Relaxed structures from a DFT study of O at the Σ9 (111)/(-1-15)[1-10] asymmetric tilt grain boundary in fcc Cu

They can include metastable forms and reference structures, such as a clean host or a free molecule. Learned potentials proposed many of the starting structures, and made any amorphous part.

A periodic cell (216 Cu and 1 O atoms), relaxed in r2SCAN with the first 36 atoms held:
217
Lattice="7.5851 0 0 0 13.1378 0 0 6.1468 25.0538" pbc="T T T"
Cu 1.896 10.55 0.314
Cu 4.425 10.55 0.314
Cu 6.953 10.55 0.314
Cu 0.632 3.901 0.611
Cu 3.16 3.901 0.611
Cu 5.689 3.901 0.611
Cu 0.632 8.397 0.719
Cu 3.16 8.397 0.719
Cu 5.689 8.397 0.719
Cu 0.632 12.744 0.746
Cu 3.16 12.744 0.746
Cu 5.689 12.744 0.746
Cu 1.896 1.789 0.836
Cu 4.425 1.789 0.836
Cu 6.953 1.789 0.836
Cu 1.896 6.117 0.781
Cu 4.425 6.117 0.781
Cu 6.953 6.117 0.781
Cu 0.632 15.671 23.063
Cu 3.16 15.671 23.063
Cu 5.689 15.671 23.063
Cu 1.896 9.427 23.231
Cu 4.425 9.427 23.231
Cu 6.953 9.427 23.231
Cu 0.632 18.055 23.549
Cu 3.16 18.055 23.549
Cu 5.689 18.055 23.549
Cu 0.632 11.553 23.761
Cu 3.16 11.553 23.761
Cu 5.689 11.553 23.761
Cu 0.632 7.413 23.896
Cu 3.16 7.413 23.896
Cu 5.689 7.413 23.896
Cu 1.896 13.727 23.872
Cu 4.425 13.727 23.872
Cu 6.953 13.727 23.872
Cu 0.634 9.893 2.612
Cu 3.166 9.893 2.612
Cu 5.693 9.894 2.611
Cu 1.9 12.025 2.723
Cu 4.428 12.026 2.724
Cu 6.956 12.026 2.724
Cu 0.635 1.081 2.825
Cu 3.165 1.08 2.825
Cu 5.692 1.081 2.824
Cu 1.902 3.288 2.787
Cu 4.431 3.291 2.789
Cu 6.958 3.291 2.788
Cu 0.636 5.433 2.804
Cu 3.165 5.433 2.804
Cu 5.693 5.437 2.81
Cu 1.901 7.654 2.753
Cu 4.429 7.654 2.758
Cu 6.957 7.655 2.759
Cu 1.905 9.137 4.72
Cu 4.435 9.137 4.726
Cu 6.959 9.139 4.728
Cu 0.64 11.312 4.747
Cu 3.169 11.313 4.748
Cu 5.697 11.313 4.747
Cu 0.641 6.918 4.81
Cu 3.169 6.918 4.81
Cu 5.697 6.924 4.822
Cu 1.904 13.502 4.819
Cu 4.433 13.503 4.819
Cu 6.96 13.503 4.819
Cu 0.641 2.557 4.861
Cu 3.17 2.557 4.861
Cu 5.698 2.559 4.863
Cu 1.905 4.722 4.882
Cu 4.433 4.728 4.89
Cu 6.962 4.728 4.889
Cu 0.639 8.391 6.797
Cu 3.172 8.391 6.796
Cu 5.697 8.397 6.821
Cu 1.906 10.582 6.785
Cu 4.437 10.586 6.786
Cu 6.96 10.588 6.787
Cu 0.641 12.786 6.818
Cu 3.172 12.786 6.818
Cu 5.7 12.79 6.817
Cu 1.907 1.829 6.912
Cu 4.435 1.832 6.914
Cu 6.963 1.832 6.914
Cu 1.905 6.186 6.889
Cu 4.432 6.196 6.907
Cu 6.963 6.195 6.906
Cu 0.642 3.987 6.977
Cu 3.169 3.987 6.977
Cu 5.699 3.993 6.983
Cu 0.629 9.855 8.824
Cu 3.193 9.854 8.822
Cu 1.912 12.074 8.801
Cu 4.449 12.08 8.805
Cu 6.961 12.079 8.806
Cu 1.911 7.665 8.865
Cu 4.437 7.689 8.908
Cu 6.968 7.688 8.906
Cu 5.703 9.857 8.851
Cu 0.647 14.256 8.941
Cu 3.176 14.256 8.942
Cu 5.704 14.261 8.944
Cu 0.647 5.459 8.972
Cu 3.174 5.46 8.973
Cu 5.703 5.473 8.984
Cu 1.91 3.238 9.11
Cu 4.439 3.245 9.107
Cu 6.968 3.244 9.108
Cu 1.917 9.153 10.801
Cu 5.709 11.346 10.8
Cu 0.634 11.37 10.755
Cu 3.198 11.369 10.753
Cu 0.637 7.002 10.947
Cu 1.914 13.536 10.93
Cu 4.442 13.536 10.934
Cu 6.97 13.536 10.934
Cu 1.912 4.733 11.037
Cu 4.441 4.73 11.041
Cu 6.967 4.73 11.041
Cu 3.191 7.002 10.95
Cu 5.707 7.019 10.97
Cu 4.469 9.219 11.012
Cu 6.947 9.217 11.009
Cu 0.649 15.716 11.409
Cu 3.175 15.715 11.407
Cu 5.704 15.704 11.4
O 1.904 9.814 12.621
Cu 1.914 11.888 12.777
Cu 4.451 11.867 12.782
Cu 6.961 11.868 12.783
Cu 0.645 5.616 12.934
Cu 3.168 5.616 12.935
Cu 5.699 5.592 12.938
Cu 1.902 7.818 13.038
Cu 4.449 7.821 13.053
Cu 6.942 7.82 13.053
Cu 1.917 14.312 13.21
Cu 4.446 14.334 13.209
Cu 6.973 14.336 13.211
Cu 1.907 3.591 13.656
Cu 4.429 3.604 13.67
Cu 6.971 3.606 13.671
Cu 5.705 9.937 13.727
Cu 0.543 10.036 13.986
Cu 3.28 10.031 13.981
Cu 0.644 12.67 14.703
Cu 3.183 12.67 14.702
Cu 5.706 12.673 14.697
Cu 1.904 6.149 14.901
Cu 4.433 6.138 14.908
Cu 6.961 6.137 14.909
Cu 0.648 15.103 15.242
Cu 3.176 15.103 15.24
Cu 5.705 15.102 15.238
Cu 4.462 8.495 15.435
Cu 6.953 8.494 15.435
Cu 1.914 8.498 15.457
Cu 0.643 4.314 15.903
Cu 3.165 4.313 15.901
Cu 5.697 4.309 15.902
Cu 4.452 10.913 15.939
Cu 6.952 10.912 15.941
Cu 1.911 10.931 15.969
Cu 1.911 13.414 16.702
Cu 4.441 13.412 16.701
Cu 6.964 13.411 16.702
Cu 0.641 6.864 16.892
Cu 3.174 6.864 16.893
Cu 5.699 6.864 16.896
Cu 1.906 15.812 17.331
Cu 4.434 15.812 17.331
Cu 6.963 15.811 17.33
Cu 0.64 9.273 17.446
Cu 3.177 9.273 17.446
Cu 5.701 9.266 17.463
Cu 1.903 5.078 18
Cu 4.431 5.075 18
Cu 6.959 5.075 18.001
Cu 0.635 11.678 17.992
Cu 3.173 11.679 17.993
Cu 5.697 11.672 17.985
Cu 0.64 14.155 18.75
Cu 3.172 14.155 18.751
Cu 5.699 14.156 18.754
Cu 1.905 7.612 18.935
Cu 4.431 7.609 18.938
Cu 6.965 7.608 18.937
Cu 0.637 16.561 19.399
Cu 3.166 16.56 19.399
Cu 5.694 16.56 19.401
Cu 1.903 9.998 19.475
Cu 4.428 9.995 19.481
Cu 6.962 9.996 19.481
Cu 1.901 12.416 19.986
Cu 4.432 12.414 19.987
Cu 6.956 12.415 19.988
Cu 0.636 5.809 20.052
Cu 3.162 5.809 20.052
Cu 5.691 5.81 20.052
Cu 1.903 14.94 20.823
Cu 4.43 14.942 20.824
Cu 6.96 14.943 20.825
Cu 0.638 8.384 21.061
Cu 3.164 8.384 21.063
Cu 5.694 8.383 21.06
Cu 0.634 10.781 21.477
Cu 3.158 10.781 21.477
Cu 5.689 10.782 21.474
Cu 1.896 17.263 21.501
Cu 4.425 17.265 21.503
Cu 6.954 17.265 21.502
Cu 0.637 13.182 21.917
Cu 3.166 13.182 21.917
Cu 5.694 13.185 21.918
Cu 1.897 6.514 22.043
Cu 4.426 6.515 22.042
Cu 6.954 6.515 22.041

A periodic cell (216 Cu and 1 O atoms), relaxed in r2SCAN with the first 36 atoms held:
217
Lattice="7.5851 0 0 0 13.1378 0 0 6.1468 25.0538" pbc="T T T"
Cu 1.896 10.55 0.314
Cu 4.425 10.55 0.314
Cu 6.953 10.55 0.314
Cu 0.632 3.901 0.611
Cu 3.16 3.901 0.611
Cu 5.689 3.901 0.611
Cu 0.632 8.397 0.719
Cu 3.16 8.397 0.719
Cu 5.689 8.397 0.719
Cu 0.632 12.744 0.746
Cu 3.16 12.744 0.746
Cu 5.689 12.744 0.746
Cu 1.896 1.789 0.836
Cu 4.425 1.789 0.836
Cu 6.953 1.789 0.836
Cu 1.896 6.117 0.781
Cu 4.425 6.117 0.781
Cu 6.953 6.117 0.781
Cu 0.632 15.671 23.063
Cu 3.16 15.671 23.063
Cu 5.689 15.671 23.063
Cu 1.896 9.427 23.231
Cu 4.425 9.427 23.231
Cu 6.953 9.427 23.231
Cu 0.632 18.055 23.549
Cu 3.16 18.055 23.549
Cu 5.689 18.055 23.549
Cu 0.632 11.553 23.761
Cu 3.16 11.553 23.761
Cu 5.689 11.553 23.761
Cu 0.632 7.413 23.896
Cu 3.16 7.413 23.896
Cu 5.689 7.413 23.896
Cu 1.896 13.727 23.872
Cu 4.425 13.727 23.872
Cu 6.953 13.727 23.872
Cu 0.635 9.883 2.624
Cu 3.165 9.883 2.625
Cu 5.693 9.883 2.628
Cu 1.9 12.009 2.736
Cu 4.428 12.01 2.739
Cu 6.956 12.01 2.74
Cu 0.634 1.059 2.833
Cu 3.165 1.058 2.833
Cu 5.692 1.059 2.834
Cu 1.901 3.274 2.784
Cu 4.429 3.276 2.781
Cu 6.958 3.275 2.781
Cu 0.635 5.426 2.792
Cu 3.165 5.426 2.792
Cu 5.693 5.427 2.792
Cu 1.9 7.652 2.756
Cu 4.429 7.652 2.755
Cu 6.955 7.651 2.756
Cu 1.905 9.123 4.743
Cu 4.434 9.123 4.743
Cu 6.962 9.123 4.743
Cu 5.697 2.53 4.849
Cu 0.64 6.912 4.802
Cu 3.169 6.912 4.803
Cu 5.697 6.912 4.806
Cu 0.641 11.285 4.781
Cu 3.168 11.285 4.781
Cu 5.697 11.289 4.789
Cu 1.904 13.464 4.842
Cu 4.434 13.467 4.847
Cu 6.959 13.467 4.849
Cu 0.64 2.529 4.851
Cu 3.17 2.528 4.85
Cu 1.904 4.714 4.853
Cu 4.434 4.713 4.855
Cu 6.96 4.713 4.854
Cu 0.643 8.375 6.821
Cu 3.171 8.374 6.82
Cu 5.699 8.377 6.822
Cu 1.906 10.547 6.842
Cu 4.434 10.549 6.846
Cu 6.963 10.548 6.846
Cu 1.906 1.782 6.901
Cu 4.439 1.789 6.909
Cu 6.96 1.789 6.91
Cu 0.639 3.971 6.914
Cu 3.173 3.97 6.912
Cu 5.7 3.969 6.919
Cu 1.906 6.179 6.871
Cu 4.432 6.18 6.872
Cu 6.965 6.18 6.872
Cu 0.642 12.733 6.872
Cu 3.173 12.732 6.871
Cu 5.699 12.741 6.887
Cu 0.65 5.438 8.924
Cu 3.174 5.438 8.923
Cu 5.705 5.445 8.915
Cu 1.912 7.659 8.891
Cu 4.44 7.657 8.891
Cu 6.97 7.656 8.891
Cu 0.647 9.805 8.918
Cu 3.177 9.805 8.917
Cu 5.704 9.806 8.916
Cu 1.912 11.992 8.894
Cu 4.443 11.999 8.904
Cu 6.967 11.999 8.903
Cu 3.182 14.185 8.947
Cu 1.913 3.215 8.969
Cu 4.451 3.221 9.002
Cu 6.958 3.223 9.005
Cu 0.643 14.186 8.95
Cu 5.704 14.207 8.98
Cu 0.653 6.948 10.919
Cu 3.175 6.948 10.918
Cu 5.706 6.957 10.915
Cu 0.65 11.254 10.931
Cu 3.18 11.253 10.931
Cu 5.706 11.25 10.93
Cu 1.912 4.688 10.954
Cu 4.45 4.697 10.959
Cu 6.96 4.698 10.962
Cu 1.915 13.405 10.958
Cu 4.459 13.423 10.983
Cu 6.957 13.423 10.981
Cu 4.441 9.146 11.064
Cu 6.974 9.148 11.067
Cu 1.915 9.151 11.068
Cu 0.542 15.57 11.07
Cu 3.285 15.566 11.067
Cu 5.706 15.671 11.357
O 1.921 3.061 12.294
Cu 5.699 5.512 12.875
Cu 0.633 5.553 12.895
Cu 3.18 5.554 12.896
Cu 1.913 11.889 12.918
Cu 4.442 11.872 12.92
Cu 6.968 11.872 12.919
Cu 1.907 7.704 13.002
Cu 4.443 7.701 12.997
Cu 6.958 7.701 12.999
Cu 1.916 14.404 13.23
Cu 4.466 14.401 13.216
Cu 6.952 14.396 13.216
Cu 0.649 9.833 13.487
Cu 3.174 9.831 13.484
Cu 5.705 9.831 13.496
Cu 6.935 3.649 13.862
Cu 4.46 3.655 13.871
Cu 1.902 3.763 14.086
Cu 0.647 12.808 14.738
Cu 3.176 12.809 14.739
Cu 5.705 12.784 14.752
Cu 1.905 6.131 14.893
Cu 4.436 6.1 14.872
Cu 6.959 6.098 14.872
Cu 1.913 8.527 15.302
Cu 4.44 8.512 15.297
Cu 6.971 8.511 15.298
Cu 5.702 15.148 15.317
Cu 0.627 15.157 15.335
Cu 3.19 15.158 15.336
Cu 1.908 10.919 15.725
Cu 4.429 10.908 15.72
Cu 6.971 10.907 15.719
Cu 5.698 4.361 16.044
Cu 0.623 4.381 16.071
Cu 3.186 4.381 16.07
Cu 1.908 13.449 16.748
Cu 0.637 6.904 16.839
Cu 3.176 6.905 16.839
Cu 5.7 6.89 16.827
Cu 4.437 13.443 16.752
Cu 6.963 13.444 16.752
Cu 0.642 9.296 17.335
Cu 3.171 9.296 17.336
Cu 5.699 9.29 17.33
Cu 1.905 15.844 17.407
Cu 4.439 15.839 17.418
Cu 6.957 15.839 17.417
Cu 5.695 11.649 17.889
Cu 0.638 11.656 17.887
Cu 3.166 11.655 17.888
Cu 6.955 5.149 18.074
Cu 1.903 5.157 18.073
Cu 4.434 5.15 18.075
Cu 0.641 14.167 18.792
Cu 3.168 14.167 18.793
Cu 5.696 14.162 18.797
Cu 1.906 7.638 18.881
Cu 4.438 7.633 18.877
Cu 6.959 7.633 18.879
Cu 1.899 10 19.414
Cu 4.428 9.996 19.413
Cu 6.957 9.996 19.414
Cu 0.638 16.599 19.44
Cu 3.165 16.599 19.44
Cu 5.694 16.596 19.45
Cu 1.899 12.388 19.94
Cu 4.427 12.385 19.941
Cu 6.957 12.385 19.939
Cu 0.636 5.867 20.087
Cu 3.164 5.867 20.087
Cu 5.693 5.865 20.09
Cu 1.902 14.955 20.85
Cu 4.429 14.954 20.851
Cu 6.96 14.954 20.85
Cu 0.636 8.387 21.016
Cu 3.166 8.386 21.015
Cu 5.694 8.387 21.017
Cu 0.629 10.768 21.454
Cu 3.157 10.767 21.453
Cu 5.686 10.768 21.453
Cu 1.898 17.289 21.515
Cu 4.425 17.289 21.518
Cu 6.956 17.289 21.518
Cu 0.637 13.164 21.896
Cu 3.164 13.164 21.897
Cu 5.694 13.165 21.895
Cu 1.897 6.541 22.061
Cu 4.425 6.543 22.06
Cu 6.954 6.543 22.06

A periodic cell (215 Cu and 1 O atoms), relaxed in r2SCAN with the first 36 atoms held:
216
Lattice="7.5851 0 0 0 13.1378 0 0 6.1468 25.0538" pbc="T T T"
Cu 1.896 10.55 0.314
Cu 4.425 10.55 0.314
Cu 6.953 10.55 0.314
Cu 0.632 3.901 0.611
Cu 3.16 3.901 0.611
Cu 5.689 3.901 0.611
Cu 0.632 8.397 0.719
Cu 3.16 8.397 0.719
Cu 5.689 8.397 0.719
Cu 0.632 12.744 0.746
Cu 3.16 12.744 0.746
Cu 5.689 12.744 0.746
Cu 1.896 1.789 0.836
Cu 4.425 1.789 0.836
Cu 6.953 1.789 0.836
Cu 1.896 6.117 0.781
Cu 4.425 6.117 0.781
Cu 6.953 6.117 0.781
Cu 0.632 15.671 23.063
Cu 3.16 15.671 23.063
Cu 5.689 15.671 23.063
Cu 1.896 9.427 23.231
Cu 4.425 9.427 23.231
Cu 6.953 9.427 23.231
Cu 0.632 18.055 23.549
Cu 3.16 18.055 23.549
Cu 5.689 18.055 23.549
Cu 0.632 11.553 23.761
Cu 3.16 11.553 23.761
Cu 5.689 11.553 23.761
Cu 0.632 7.413 23.896
Cu 3.16 7.413 23.896
Cu 5.689 7.413 23.896
Cu 1.896 13.727 23.872
Cu 4.425 13.727 23.872
Cu 6.953 13.727 23.872
Cu 0.636 9.891 2.627
Cu 3.165 9.891 2.628
Cu 5.692 9.891 2.628
Cu 1.9 12.02 2.744
Cu 4.428 12.022 2.744
Cu 6.956 12.021 2.743
Cu 0.636 1.07 2.839
Cu 3.163 1.07 2.84
Cu 5.692 1.071 2.841
Cu 1.902 3.283 2.792
Cu 4.429 3.282 2.793
Cu 6.958 3.282 2.793
Cu 0.637 5.433 2.806
Cu 3.165 5.434 2.805
Cu 5.694 5.434 2.804
Cu 1.901 7.656 2.763
Cu 4.428 7.659 2.763
Cu 6.955 7.656 2.763
Cu 1.905 9.136 4.749
Cu 6.962 9.135 4.749
Cu 0.64 6.923 4.818
Cu 3.171 6.922 4.822
Cu 5.694 6.922 4.821
Cu 4.434 9.136 4.753
Cu 0.64 11.304 4.789
Cu 3.169 11.304 4.789
Cu 5.697 11.304 4.789
Cu 0.641 2.544 4.87
Cu 3.169 2.543 4.872
Cu 5.697 2.545 4.874
Cu 1.906 4.723 4.882
Cu 4.433 4.723 4.878
Cu 6.961 4.723 4.881
Cu 1.904 13.485 4.855
Cu 4.433 13.487 4.857
Cu 6.962 13.486 4.855
Cu 0.643 8.392 6.835
Cu 3.17 8.393 6.834
Cu 5.701 8.393 6.834
Cu 1.906 10.571 6.846
Cu 6.963 10.57 6.847
Cu 1.907 1.812 6.935
Cu 4.436 1.812 6.938
Cu 6.965 1.812 6.935
Cu 1.907 6.196 6.894
Cu 4.436 6.187 6.909
Cu 6.963 6.195 6.895
Cu 4.435 10.571 6.853
Cu 0.643 12.766 6.884
Cu 3.171 12.764 6.884
Cu 5.701 12.764 6.884
Cu 0.643 3.985 6.963
Cu 3.174 3.984 6.959
Cu 5.697 3.986 6.961
Cu 1.909 7.678 8.915
Cu 4.441 7.682 8.903
Cu 6.973 7.678 8.915
Cu 0.647 9.829 8.922
Cu 3.174 9.829 8.924
Cu 5.705 9.829 8.925
Cu 1.912 12.029 8.897
Cu 4.441 12.034 8.901
Cu 6.97 12.029 8.897
Cu 0.649 5.468 8.955
Cu 3.169 5.456 8.967
Cu 5.712 5.458 8.97
Cu 0.648 14.231 8.991
Cu 3.175 14.231 8.988
Cu 5.707 14.23 8.988
Cu 1.919 3.242 9.069
Cu 4.439 3.232 9.071
Cu 6.963 3.243 9.072
Cu 3.181 7.001 10.933
Cu 5.71 7.002 10.934
Cu 0.652 11.289 10.913
Cu 3.177 11.294 10.914
Cu 5.71 11.294 10.915
Cu 4.442 4.702 11.008
Cu 1.94 4.775 11.012
Cu 6.944 4.779 11.013
Cu 0.653 6.982 10.967
Cu 1.924 13.457 10.985
Cu 4.444 13.464 10.981
Cu 6.963 13.458 10.985
Cu 1.916 9.187 11.094
Cu 4.444 9.197 11.078
Cu 6.974 9.187 11.097
Cu 0.651 15.557 11.222
Cu 3.2 15.656 11.32
Cu 5.683 15.655 11.313
O 0.642 4.06 12.342
Cu 3.196 5.583 12.9
Cu 5.681 5.584 12.9
Cu 1.912 11.865 12.909
Cu 4.442 11.866 12.907
Cu 6.973 11.866 12.909
Cu 1.9 7.694 12.995
Cu 4.444 7.739 13.005
Cu 6.993 7.688 12.999
Cu 1.928 14.386 13.219
Cu 4.447 14.382 13.209
Cu 6.963 14.386 13.219
Cu 0.649 9.83 13.5
Cu 3.175 9.841 13.516
Cu 5.709 9.841 13.518
Cu 4.437 3.625 13.707
Cu 1.933 3.69 13.827
Cu 6.941 3.693 13.831
Cu 0.649 12.788 14.738
Cu 3.18 12.784 14.739
Cu 5.705 12.786 14.739
Cu 1.864 6.104 14.815
Cu 6.994 6.104 14.825
Cu 4.431 6.125 14.87
Cu 1.909 8.5 15.291
Cu 4.439 8.526 15.311
Cu 6.968 8.501 15.293
Cu 0.647 15.162 15.286
Cu 3.173 15.169 15.271
Cu 5.708 15.169 15.271
Cu 1.91 10.9 15.72
Cu 4.439 10.913 15.732
Cu 6.966 10.901 15.72
Cu 0.64 4.363 16.002
Cu 3.16 4.365 15.956
Cu 5.702 4.363 15.959
Cu 1.911 13.454 16.73
Cu 4.438 13.468 16.725
Cu 6.966 13.453 16.731
Cu 0.642 6.88 16.808
Cu 3.163 6.89 16.808
Cu 5.703 6.89 16.811
Cu 0.642 9.285 17.325
Cu 3.166 9.291 17.331
Cu 5.703 9.291 17.331
Cu 1.909 15.845 17.378
Cu 6.959 15.845 17.379
Cu 4.434 15.855 17.369
Cu 0.64 11.656 17.876
Cu 3.17 11.662 17.878
Cu 5.695 11.662 17.878
Cu 1.905 5.135 18.035
Cu 4.43 5.134 18.013
Cu 6.954 5.135 18.034
Cu 0.641 14.17 18.773
Cu 3.171 14.172 18.773
Cu 5.697 14.172 18.773
Cu 1.904 7.627 18.858
Cu 4.432 7.629 18.858
Cu 6.961 7.627 18.858
Cu 1.9 9.998 19.405
Cu 4.429 9.997 19.407
Cu 6.958 9.999 19.405
Cu 0.638 16.595 19.422
Cu 3.167 16.595 19.423
Cu 5.693 16.596 19.423
Cu 1.9 12.391 19.932
Cu 4.429 12.393 19.933
Cu 6.958 12.392 19.932
Cu 0.634 5.858 20.064
Cu 3.166 5.857 20.062
Cu 5.689 5.859 20.062
Cu 1.902 14.953 20.838
Cu 4.431 14.954 20.838
Cu 6.959 14.953 20.837
Cu 0.637 8.383 20.999
Cu 3.165 8.383 21
Cu 5.695 8.384 21.002
Cu 0.629 10.766 21.449
Cu 3.158 10.766 21.448
Cu 5.687 10.767 21.448
Cu 1.898 17.286 21.508
Cu 4.425 17.288 21.508
Cu 6.955 17.287 21.508
Cu 0.637 13.165 21.894
Cu 3.166 13.165 21.893
Cu 5.695 13.166 21.893
Cu 1.898 6.539 22.048
Cu 6.953 6.54 22.048
Cu 4.425 6.541 22.05

A slab (216 Cu and 1 O atoms), relaxed in r2SCAN with the first 36 atoms held:
217
Lattice="7.5851 0 0 0 13.1378 0 0 0 36.36" pbc="T T F"
Cu 0.634 2.524 16.839
Cu 3.162 2.524 16.839
Cu 5.69 2.524 16.839
Cu 1.898 9.424 17.022
Cu 4.426 9.424 17.022
Cu 6.955 9.424 17.022
Cu 0.634 4.901 17.358
Cu 3.162 4.901 17.358
Cu 5.69 4.901 17.358
Cu 0.634 11.555 17.568
Cu 3.162 11.555 17.568
Cu 5.69 11.555 17.568
Cu 1.898 0.599 17.704
Cu 4.426 0.599 17.704
Cu 6.955 0.599 17.704
Cu 0.634 7.413 17.713
Cu 3.162 7.413 17.713
Cu 5.69 7.413 17.713
Cu 1.898 3.541 19.184
Cu 4.426 3.541 19.184
Cu 6.955 3.541 19.184
Cu 0.634 10.026 19.457
Cu 3.162 10.026 19.457
Cu 5.69 10.026 19.457
Cu 0.634 1.389 19.61
Cu 3.162 1.389 19.61
Cu 5.69 1.389 19.61
Cu 0.634 5.734 19.612
Cu 3.162 5.734 19.612
Cu 5.69 5.734 19.612
Cu 1.898 12.249 19.642
Cu 4.426 12.249 19.642
Cu 6.955 12.249 19.642
Cu 1.898 7.91 19.709
Cu 4.426 7.91 19.709
Cu 6.955 7.91 19.709
O 0.654 0.151 5.953
Cu 1.945 11.902 6.444
Cu 6.947 11.902 6.446
Cu 0.651 5.735 6.536
Cu 3.179 5.735 6.532
Cu 5.707 5.735 6.532
Cu 4.445 11.879 6.517
Cu 1.913 7.939 6.805
Cu 4.441 7.938 6.811
Cu 6.969 7.939 6.806
Cu 1.93 1.288 6.974
Cu 6.958 1.285 6.972
Cu 4.444 1.238 7.057
Cu 1.916 3.779 7.617
Cu 4.443 3.768 7.603
Cu 6.969 3.778 7.614
Cu 0.654 10.062 7.587
Cu 3.164 10.07 7.569
Cu 5.727 10.07 7.571
Cu 3.166 12.7 8.399
Cu 5.72 12.699 8.399
Cu 1.917 6.164 8.545
Cu 4.444 6.162 8.543
Cu 6.971 6.164 8.545
Cu 0.651 12.672 8.47
Cu 0.65 2.038 9.001
Cu 3.159 2.045 8.984
Cu 5.725 2.045 8.983
Cu 4.446 8.561 9.149
Cu 1.918 8.552 9.153
Cu 6.974 8.552 9.154
Cu 1.92 10.953 9.697
Cu 4.44 10.965 9.695
Cu 6.961 10.952 9.697
Cu 0.648 4.417 9.773
Cu 3.182 4.414 9.773
Cu 5.7 4.416 9.773
Cu 1.917 0.311 10.44
Cu 4.44 0.308 10.423
Cu 6.962 0.312 10.44
Cu 0.65 6.885 10.575
Cu 3.179 6.885 10.572
Cu 5.707 6.886 10.572
Cu 1.909 2.714 11.11
Cu 4.438 2.706 11.094
Cu 6.966 2.713 11.111
Cu 0.648 9.295 11.185
Cu 3.176 9.295 11.186
Cu 5.703 9.295 11.185
Cu 1.91 5.145 11.83
Cu 4.437 5.147 11.834
Cu 6.963 5.143 11.83
Cu 0.641 11.706 11.753
Cu 3.172 11.707 11.756
Cu 5.698 11.707 11.756
Cu 0.642 1.034 12.513
Cu 3.172 1.034 12.512
Cu 5.697 1.034 12.512
Cu 1.909 7.62 12.657
Cu 4.437 7.62 12.654
Cu 6.966 7.619 12.657
Cu 3.171 3.449 13.181
Cu 0.641 3.45 13.184
Cu 5.695 3.45 13.181
Cu 1.904 10.011 13.234
Cu 4.433 10.01 13.235
Cu 6.962 10.011 13.234
Cu 1.901 12.433 13.774
Cu 4.43 12.433 13.775
Cu 6.96 12.434 13.774
Cu 0.639 5.853 13.868
Cu 3.168 5.854 13.871
Cu 5.697 5.855 13.87
Cu 1.904 1.812 14.597
Cu 4.432 1.811 14.597
Cu 6.96 1.812 14.598
Cu 0.64 8.385 14.807
Cu 3.168 8.384 14.807
Cu 5.697 8.384 14.806
Cu 1.901 4.142 15.292
Cu 4.429 4.141 15.294
Cu 6.956 4.141 15.293
Cu 0.632 10.785 15.26
Cu 3.16 10.785 15.258
Cu 5.689 10.785 15.258
Cu 0.638 0.058 15.727
Cu 3.165 0.058 15.726
Cu 5.694 0.057 15.726
Cu 1.899 6.533 15.861
Cu 4.428 6.534 15.861
Cu 6.958 6.533 15.861
Cu 0.64 2.891 21.512
Cu 3.168 2.891 21.512
Cu 5.697 2.891 21.511
Cu 1.904 0.658 21.645
Cu 4.432 0.658 21.646
Cu 6.96 0.658 21.645
Cu 1.904 5.021 21.621
Cu 4.432 5.021 21.62
Cu 6.96 5.021 21.62
Cu 1.905 9.425 21.642
Cu 4.434 9.425 21.643
Cu 6.962 9.425 21.642
Cu 0.639 7.205 21.716
Cu 3.168 7.205 21.716
Cu 5.696 7.205 21.716
Cu 0.64 11.578 21.663
Cu 3.168 11.578 21.663
Cu 5.697 11.578 21.662
Cu 1.913 2.143 23.638
Cu 4.441 2.143 23.638
Cu 6.969 2.143 23.638
Cu 0.647 4.308 23.671
Cu 3.175 4.309 23.671
Cu 5.703 4.309 23.671
Cu 1.91 6.487 23.739
Cu 4.438 6.487 23.738
Cu 6.966 6.487 23.739
Cu 0.647 8.693 23.722
Cu 3.176 8.692 23.723
Cu 5.705 8.692 23.723
Cu 1.911 10.877 23.722
Cu 4.44 10.877 23.723
Cu 6.968 10.877 23.722
Cu 0.648 13.072 23.698
Cu 3.176 13.072 23.698
Cu 5.705 13.072 23.698
Cu 0.647 1.405 25.728
Cu 3.175 1.405 25.728
Cu 5.703 1.405 25.727
Cu 1.911 3.587 25.739
Cu 4.439 3.587 25.739
Cu 6.968 3.586 25.739
Cu 0.647 5.765 25.782
Cu 3.175 5.765 25.782
Cu 5.703 5.765 25.782
Cu 1.911 7.96 25.786
Cu 4.44 7.96 25.786
Cu 6.968 7.96 25.787
Cu 0.646 10.152 25.783
Cu 3.175 10.152 25.784
Cu 5.703 10.152 25.784
Cu 1.91 12.347 25.768
Cu 4.439 12.347 25.768
Cu 6.967 12.346 25.768
Cu 1.921 0.679 27.801
Cu 4.449 0.68 27.801
Cu 6.977 0.679 27.801
Cu 0.655 2.864 27.799
Cu 3.184 2.864 27.799
Cu 5.712 2.864 27.799
Cu 1.92 5.046 27.828
Cu 4.448 5.046 27.829
Cu 6.977 5.046 27.828
Cu 0.656 7.236 27.841
Cu 3.185 7.237 27.841
Cu 5.713 7.237 27.841
Cu 1.92 9.428 27.84
Cu 4.448 9.428 27.84
Cu 6.977 9.428 27.84
Cu 0.656 11.621 27.827
Cu 3.184 11.621 27.827
Cu 5.713 11.621 27.827
Cu 1.924 2.136 29.846
Cu 4.453 2.136 29.846
Cu 6.981 2.136 29.846
Cu 0.66 4.319 29.864
Cu 3.188 4.319 29.864
Cu 5.716 4.319 29.864
Cu 1.925 6.508 29.88
Cu 4.453 6.508 29.88
Cu 6.981 6.508 29.88
Cu 0.66 8.701 29.882
Cu 3.188 8.701 29.883
Cu 5.716 8.701 29.883
Cu 1.924 10.896 29.872
Cu 4.453 10.896 29.873
Cu 6.981 10.896 29.872
Cu 0.661 13.089 29.851
Cu 3.189 13.089 29.852
Cu 5.717 13.089 29.852
